Relaxed structures: P-3m1 CaCd2Sb2(10-11) on P42/mnm TiO2(101)

2 cells of CaCd2Sb2(10-11) on 3 of TiO2(101), with [1-210] along [010]; the film is strained by −1.7% and −4.7% in the plane and +2.6% along its normal. The learned potential PET-MAD placed the film on the substrate, for up to three pairs of terminations. DFT then relaxed up to 6 Å on each side of the interface, with the rest of the substrate held and the rest of the film rigid, and the same atoms of each slab alone.

The interface (14 Ca, 28 Cd, 96 O, 28 Sb and 48 Ti atoms), relaxed in r2SCAN+rVV10:
214
Lattice="4.5875 0 0 0 16.3744 0 0 0 57.6" pbc="T T F"
O 0.961 1.795 6.552
O 1.33 4.523 6.553
O 0.961 7.253 6.552
O 1.33 9.981 6.553
O 0.961 12.711 6.552
O 1.33 15.439 6.553
Ti 0.228 0.342 7.358
Ti 2.066 3.07 7.358
Ti 0.228 5.8 7.358
Ti 2.066 8.528 7.358
Ti 0.228 11.258 7.358
Ti 2.066 13.986 7.358
O 3.197 1.435 7.997
O 3.683 4.165 7.998
O 3.197 6.893 7.997
O 3.683 9.623 7.998
O 3.197 12.351 7.997
O 3.683 15.081 7.998
O 0.923 0.213 9.03
O 1.37 2.943 9.03
O 0.923 5.671 9.03
O 1.37 8.401 9.03
O 0.923 11.13 9.03
O 1.37 13.859 9.03
Ti 2.401 1.361 9.71
Ti 4.48 4.089 9.708
Ti 2.401 6.819 9.71
Ti 4.48 9.547 9.708
Ti 2.401 12.277 9.71
Ti 4.48 15.005 9.708
O 3.674 2.569 10.499
O 3.206 5.298 10.499
O 3.674 8.027 10.499
O 3.206 10.756 10.499
O 3.674 13.485 10.499
O 3.206 16.214 10.499
O 1.404 1.347 11.467
O 0.891 4.076 11.469
O 1.404 6.805 11.467
O 0.891 9.534 11.469
O 1.404 12.264 11.467
O 0.891 14.992 11.469
Ti 0 2.554 12.236
Ti 2.294 5.283 12.236
Ti 0 8.012 12.236
Ti 2.294 10.741 12.236
Ti 0 13.47 12.236
Ti 2.294 16.199 12.236
O 3.689 0.998 12.992
O 3.192 3.727 12.992
O 3.689 6.456 12.992
O 3.192 9.185 12.992
O 3.689 11.914 12.992
O 3.192 14.643 12.992
O 0.898 2.507 13.965
O 1.396 5.237 13.965
O 0.898 7.966 13.965
O 1.396 10.695 13.965
O 0.898 13.424 13.965
O 1.396 16.153 13.965
Ti 0 0.952 14.721
Ti 2.294 3.681 14.721
Ti 0 6.41 14.721
Ti 2.294 9.139 14.721
Ti 0 11.868 14.721
Ti 2.294 14.597 14.721
O 3.192 2.125 15.478
O 3.689 4.854 15.478
O 3.192 7.583 15.478
O 3.689 10.312 15.478
O 3.192 13.041 15.478
O 3.689 15.77 15.478
O 0.898 0.905 16.451
O 1.396 3.634 16.451
O 0.898 6.363 16.451
O 1.396 9.092 16.451
O 0.898 11.821 16.451
O 1.396 14.55 16.451
Ti 2.294 2.078 17.207
Ti 0 4.807 17.207
Ti 2.294 7.536 17.207
Ti 0 10.265 17.207
Ti 2.294 12.995 17.207
Ti 0 15.724 17.207
O 3.192 0.522 17.963
O 3.689 3.251 17.963
O 3.192 5.98 17.963
O 3.689 8.71 17.963
O 3.192 11.439 17.963
O 3.689 14.168 17.963
O 1.396 2.032 18.936
O 0.898 4.761 18.936
O 1.396 7.49 18.936
O 0.898 10.219 18.936
O 1.396 12.948 18.936
O 0.898 15.677 18.936
Ti 2.294 0.476 19.693
Ti 0 3.205 19.693
Ti 2.294 5.934 19.693
Ti 0 8.663 19.693
Ti 2.294 11.392 19.693
Ti 0 14.121 19.693
O 3.691 1.652 20.483
O 3.19 4.378 20.489
O 3.715 7.099 20.486
O 3.19 9.839 20.483
O 3.691 12.566 20.489
O 3.166 15.286 20.486
O 1.365 0.435 21.444
O 1.406 5.887 21.445
O 0.929 8.622 21.443
O 0.888 14.074 21.445
O 0.902 3.178 21.451
O 1.392 11.366 21.451
Ti 0.076 1.653 22.184
Ti 2.251 4.356 22.199
Ti 0.098 7.075 22.165
Ti 2.217 9.84 22.184
Ti 0.043 12.543 22.199
Ti 2.196 15.262 22.165
O 3.614 0.065 22.9
O 3.176 2.749 22.929
O 3.699 5.51 22.947
O 3.268 8.253 22.899
O 3.705 10.936 22.928
O 3.182 13.697 22.947
O 1.019 7.015 23.944
O 1.275 15.202 23.944
O 0.829 1.561 23.985
O 1.412 4.282 23.966
O 1.465 9.749 23.985
O 0.882 12.469 23.966
Ti 2.5 8.086 24.508
Ti 4.383 16.274 24.508
Ti 2.453 2.618 24.594
Ti 4.489 5.354 24.587
Ti 4.428 10.805 24.593
Ti 2.393 13.541 24.587
O 3.659 3.912 25.371
O 3.443 6.751 25.424
O 3.222 12.099 25.37
O 3.438 14.938 25.424
O 3.124 1.165 25.482
O 3.758 9.353 25.481
Ca 4.237 7.897 27.269
Ca 2.647 16.084 27.271
Cd 4.238 4.015 27.635
Cd 2.649 12.2 27.636
Sb 1.92 5.609 28.004
Sb 0.379 13.794 28.002
Sb 0.162 1.452 28.731
Sb 2.137 9.637 28.734
Cd 2.37 2.9 29.608
Cd 4.516 11.086 29.608
Cd 2.148 5.876 30.793
Cd 0.151 14.063 30.79
Sb 4.465 7.287 31.657
Sb 2.421 15.474 31.657
Ca 0.083 1.203 31.988
Ca 2.216 9.39 31.99
Sb 2.326 3.347 32.436
Sb 4.56 11.535 32.436
Cd 0.002 4.812 33.18
Cd 2.296 12.999 33.18
Cd 0.005 7.705 34.49
Cd 2.298 15.892 34.49
Sb 0.004 0.941 35.285
Sb 2.298 9.128 35.285
Ca 2.297 3.072 35.664
Ca 0.004 11.259 35.664
Sb 0.003 5.199 36.048
Sb 2.297 13.386 36.048
Cd 2.296 6.624 36.838
Cd 0.002 14.811 36.838
Cd 0.005 1.33 38.148
Cd 2.298 9.517 38.148
Sb 2.298 2.753 38.943
Sb 0.004 10.941 38.943
Ca 0.004 4.884 39.322
Ca 2.297 13.071 39.322
Sb 2.297 7.011 39.706
Sb 0.003 15.199 39.706
Cd 2.296 0.249 40.496
Cd 0.002 8.436 40.496
Cd 2.298 3.142 41.806
Cd 0.005 11.329 41.806
Sb 0.004 4.565 42.601
Sb 2.298 12.752 42.601
Ca 2.297 6.696 42.98
Ca 0.004 14.883 42.98
Sb 2.297 0.636 43.363
Sb 0.003 8.823 43.363
Cd 0.002 2.061 44.154
Cd 2.296 10.248 44.154
Cd 0.005 4.954 45.463
Cd 2.298 13.141 45.463
Sb 2.298 6.377 46.258
Sb 0.004 14.565 46.258
Ca 2.298 0.313 46.677
Ca 0.004 8.5 46.677
Sb 0.003 2.471 47.005
Sb 2.297 10.658 47.005
Cd 2.297 3.912 47.93
Cd 0.003 12.099 47.93
Cd 2.302 6.826 49.055
Cd 0.008 15.013 49.055
Sb 2.3 0.041 50.005
Sb 0.006 8.228 50.005
Ca 0.004 2.127 50.137
Ca 2.298 10.314 50.137
Sb 2.299 4.17 50.819
Sb 0.005 12.357 50.819
Cd 0.005 5.694 51.066
Cd 2.299 13.882 51.066

The strained slab of P-3m1 CaCd2Sb2(10-11) alone (14 Ca, 28 Cd and 28 Sb atoms), relaxed in r2SCAN+rVV10:
70
Lattice="4.5875 0 0 0 16.3744 0 0 0 38.4" pbc="T T F"
Cd 0.002 4.034 7.544
Cd 2.295 12.22 7.543
Sb 2.296 5.568 7.663
Sb 0.001 13.755 7.663
Ca 0.003 7.578 8.407
Ca 2.295 15.765 8.407
Sb 0.001 1.476 8.516
Sb 2.296 9.664 8.518
Cd 2.295 2.873 9.474
Cd 0.002 11.062 9.474
Cd 2.297 5.76 10.586
Cd 0.003 13.947 10.587
Sb 0.004 7.218 11.503
Sb 2.297 15.405 11.503
Ca 0.003 1.186 11.845
Ca 2.297 9.373 11.845
Sb 2.296 3.319 12.287
Sb 0.003 11.506 12.287
Cd 0.003 4.757 13.044
Cd 2.296 12.944 13.044
Cd 0.005 7.65 14.354
Cd 2.299 15.837 14.354
Sb 0.005 0.886 15.149
Sb 2.299 9.073 15.149
Ca 2.298 3.017 15.528
Ca 0.004 11.204 15.528
Sb 0.004 5.144 15.911
Sb 2.298 13.331 15.911
Cd 2.296 6.569 16.702
Cd 0.003 14.756 16.702
Cd 0.005 1.275 18.011
Cd 2.299 9.462 18.011
Sb 2.299 2.698 18.806
Sb 0.005 10.886 18.806
Ca 0.004 4.829 19.186
Ca 2.298 13.016 19.186
Sb 2.298 6.956 19.569
Sb 0.004 15.143 19.569
Cd 2.296 0.194 20.359
Cd 0.003 8.381 20.359
Cd 2.299 3.087 21.669
Cd 0.005 11.274 21.669
Sb 0.005 4.51 22.464
Sb 2.299 12.698 22.464
Ca 2.298 6.641 22.843
Ca 0.004 14.828 22.843
Sb 2.298 0.581 23.227
Sb 0.004 8.768 23.227
Cd 0.003 2.006 24.017
Cd 2.296 10.193 24.017
Cd 0.005 4.899 25.327
Cd 2.299 13.086 25.327
Sb 2.299 6.322 26.122
Sb 0.005 14.51 26.122
Ca 2.299 0.258 26.541
Ca 0.005 8.445 26.541
Sb 0.004 2.416 26.869
Sb 2.298 10.603 26.869
Cd 2.297 3.857 27.793
Cd 0.004 12.044 27.793
Cd 2.303 6.771 28.918
Cd 0.009 14.958 28.918
Sb 0.006 8.173 29.869
Sb 2.3 16.36 29.869
Ca 0.005 2.072 30.001
Ca 2.299 10.259 30.001
Sb 2.3 4.115 30.683
Sb 0.006 12.303 30.683
Cd 0.006 5.639 30.929
Cd 2.3 13.827 30.929
